Relaxed crystal structures

Sr2HfZn (P4/mmm), relaxed in r2SCAN:
{"group": "P4/mmm", "cell": {"a": 4.494, "c": 15.306}, "sites": [["Sr", "2g", 0, 0, 0.1371], ["Sr", "2h", 0.5, 0.5, 0.3175], ["Hf", "2e", 0, 0.5, 0.5], ["Zn", "2g", 0, 0, 0.3886]]}

Sr2HfZn (Cmcm), relaxed in r2SCAN:
{"group": "Cmcm", "cell": {"a": 4.36, "b": 64.486, "c": 4.393}, "sites": [["Hf", "4c", 0, 0.0169, 0.25], ["Hf", "4c", 0, 0.4829, 0.25], ["Zn", "4c", 0, 0.9544, 0.25], ["Zn", "4c", 0, 0.5454, 0.25], ["Sr", "4c", 0, 0.0835, 0.25], ["Sr", "4c", 0, 0.3673, 0.25], ["Sr", "4c", 0, 0.1795, 0.25], ["Sr", "4c", 0, 0.2736, 0.25]]}

Sr2HfZn (P4/nmm), relaxed in r2SCAN:
{"group": "P4/nmm", "origin": 1, "cell": {"a": 4.563, "c": 55.389}, "sites": [["Zn", "2c", 0, 0.5, -0.0002], ["Hf", "4f", 0, 0, 0.0321], ["Hf", "2c", 0, 0.5, 0.0695], ["Hf", "2c", 0, 0.5, 0.9312], ["Zn", "4f", 0, 0, 0.1019], ["Zn", "2c", 0, 0.5, 0.1257], ["Sr", "2c", 0, 0.5, 0.8561], ["Sr", "2c", 0, 0.5, 0.1911], ["Sr", "2c", 0, 0.5, 0.7606], ["Sr", "2c", 0, 0.5, 0.2871], ["Sr", "2c", 0, 0.5, 0.6658], ["Sr", "2c", 0, 0.5, 0.3817], ["Sr", "2c", 0, 0.5, 0.5709], ["Sr", "2c", 0, 0.5, 0.4764]]}

Sr2HfZn (I4/mmm), relaxed in r2SCAN:
{"group": "I4/mmm", "cell": {"a": 6.096, "c": 6.821}, "sites": [["Sr", "4d", 0, 0.5, 0.25], ["Hf", "2a", 0, 0, 0], ["Zn", "2b", 0, 0, 0.5]]}

Sr2HfZn (P4/nmm), relaxed in r2SCAN:
{"group": "P4/nmm", "origin": 1, "cell": {"a": 4.646, "c": 133.998}, "sites": [["Zn", "2c", 0, 0.5, 0], ["Hf", "4f", 0, 0, 0.0122], ["Zn", "2c", 0, 0.5, 0.0244], ["Zn", "2c", 0, 0.5, 0.9756], ["Hf", "4f", 0, 0, 0.0366], ["Zn", "2c", 0, 0.5, 0.0488], ["Zn", "2c", 0, 0.5, 0.9512], ["Hf", "4f", 0, 0, 0.0611], ["Zn", "2c", 0, 0.5, 0.0732], ["Zn", "2c", 0, 0.5, 0.9266], ["Hf", "4f", 0, 0, 0.0861], ["Hf", "2c", 0, 0.5, 0.1011], ["Hf", "2c", 0, 0.5, 0.8991], ["Zn", "4f", 0, 0, 0.1142], ["Zn", "2c", 0, 0.5, 0.1239], ["Sr", "2c", 0, 0.5, 0.8687], ["Sr", "2c", 0, 0.5, 0.1504], ["Sr", "2c", 0, 0.5, 0.8303], ["Sr", "2c", 0, 0.5, 0.1886], ["Sr", "2c", 0, 0.5, 0.7925], ["Sr", "2c", 0, 0.5, 0.2264], ["Sr", "2c", 0, 0.5, 0.7547], ["Sr", "2c", 0, 0.5, 0.2641], ["Sr", "2c", 0, 0.5, 0.717], ["Sr", "2c", 0, 0.5, 0.3018], ["Sr", "2c", 0, 0.5, 0.6793], ["Sr", "2c", 0, 0.5, 0.3396], ["Sr", "2c", 0, 0.5, 0.6416], ["Sr", "2c", 0, 0.5, 0.3773], ["Sr", "2c", 0, 0.5, 0.6038], ["Sr", "2c", 0, 0.5, 0.4151], ["Sr", "2c", 0, 0.5, 0.5661], ["Sr", "2c", 0, 0.5, 0.4528], ["Sr", "2c", 0, 0.5, 0.5283], ["Sr", "2c", 0, 0.5, 0.4906]]}

Sr2HfZn (P4/mmm), relaxed in r2SCAN:
{"group": "P4/mmm", "cell": {"a": 4.576, "c": 110.321}, "sites": [["Sr", "1a", 0, 0, 0], ["Zn", "2h", 0.5, 0.5, 0.0113], ["Zn", "4i", 0, 0.5, 0.0226], ["Hf", "2g", 0, 0, 0.0386], ["Hf", "2h", 0.5, 0.5, 0.0383], ["Hf", "4i", 0, 0.5, 0.057], ["Zn", "2g", 0, 0, 0.0729], ["Zn", "2h", 0.5, 0.5, 0.0731], ["Hf", "4i", 0, 0.5, 0.0891], ["Hf", "2g", 0, 0, 0.1078], ["Hf", "2h", 0.5, 0.5, 0.1075], ["Zn", "4i", 0, 0.5, 0.124], ["Zn", "2g", 0, 0, 0.1359], ["Sr", "2h", 0.5, 0.5, 0.1451], ["Sr", "2g", 0, 0, 0.1686], ["Sr", "2h", 0.5, 0.5, 0.1928], ["Sr", "2g", 0, 0, 0.2165], ["Sr", "2h", 0.5, 0.5, 0.24], ["Sr", "2g", 0, 0, 0.2637], ["Sr", "2h", 0.5, 0.5, 0.2874], ["Sr", "2g", 0, 0, 0.311], ["Sr", "2h", 0.5, 0.5, 0.3346], ["Sr", "2g", 0, 0, 0.3582], ["Sr", "2h", 0.5, 0.5, 0.3818], ["Sr", "2g", 0, 0, 0.4055], ["Sr", "2h", 0.5, 0.5, 0.4291], ["Sr", "2g", 0, 0, 0.4527], ["Sr", "2h", 0.5, 0.5, 0.4764], ["Sr", "1b", 0, 0, 0.5]]}

Sr2HfZn (Pmma), relaxed in r2SCAN:
{"group": "Pmma", "cell": {"a": 4.544, "b": 4.529, "c": 143.778}, "sites": [["Hf", "2e", 0.25, 0, 0.0072], ["Hf", "2f", 0.25, 0.5, 0.9928], ["Zn", "2e", 0.25, 0, 0.9803], ["Zn", "2f", 0.25, 0.5, 0.0197], ["Hf", "2e", 0.25, 0, 0.0321], ["Hf", "2f", 0.25, 0.5, 0.9679], ["Hf", "2e", 0.25, 0, 0.9535], ["Hf", "2f", 0.25, 0.5, 0.0465], ["Zn", "2e", 0.25, 0, 0.059], ["Zn", "2f", 0.25, 0.5, 0.941], ["Hf", "2e", 0.25, 0, 0.9285], ["Hf", "2f", 0.25, 0.5, 0.0715], ["Hf", "2e", 0.25, 0, 0.0859], ["Hf", "2f", 0.25, 0.5, 0.9143], ["Zn", "2e", 0.25, 0, 0.9014], ["Zn", "2f", 0.25, 0.5, 0.0986], ["Zn", "2e", 0.25, 0, 0.1077], ["Sr", "2f", 0.25, 0.5, 0.885], ["Sr", "2e", 0.25, 0, 0.1329], ["Zn", "2f", 0.25, 0.5, 0.8596], ["Zn", "2f", 0.25, 0.5, 0.1496], ["Sr", "2e", 0.25, 0, 0.843], ["Sr", "2f", 0.25, 0.5, 0.1756], ["Sr", "2e", 0.25, 0, 0.8048], ["Sr", "2f", 0.25, 0.5, 0.2149], ["Sr", "2e", 0.25, 0, 0.7655], ["Sr", "2f", 0.25, 0.5, 0.2541], ["Sr", "2e", 0.25, 0, 0.7264], ["Sr", "2f", 0.25, 0.5, 0.2932], ["Sr", "2e", 0.25, 0, 0.6873], ["Sr", "2f", 0.25, 0.5, 0.3323], ["Sr", "2e", 0.25, 0, 0.6482], ["Sr", "2f", 0.25, 0.5, 0.3714], ["Sr", "2e", 0.25, 0, 0.609], ["Sr", "2f", 0.25, 0.5, 0.4106], ["Sr", "2e", 0.25, 0, 0.5698], ["Sr", "2f", 0.25, 0.5, 0.4499], ["Sr", "2e", 0.25, 0, 0.5304], ["Sr", "2f", 0.25, 0.5, 0.4881], ["Zn", "2e", 0.25, 0, 0.5049]]}

HfZn (Pm-3m), no spin, relaxed in r2SCAN:
{"group": "Pm-3m", "cell": {"a": 3.279}, "sites": [["Hf", "1a", 0, 0, 0], ["Zn", "1b", 0.5, 0.5, 0.5]]}
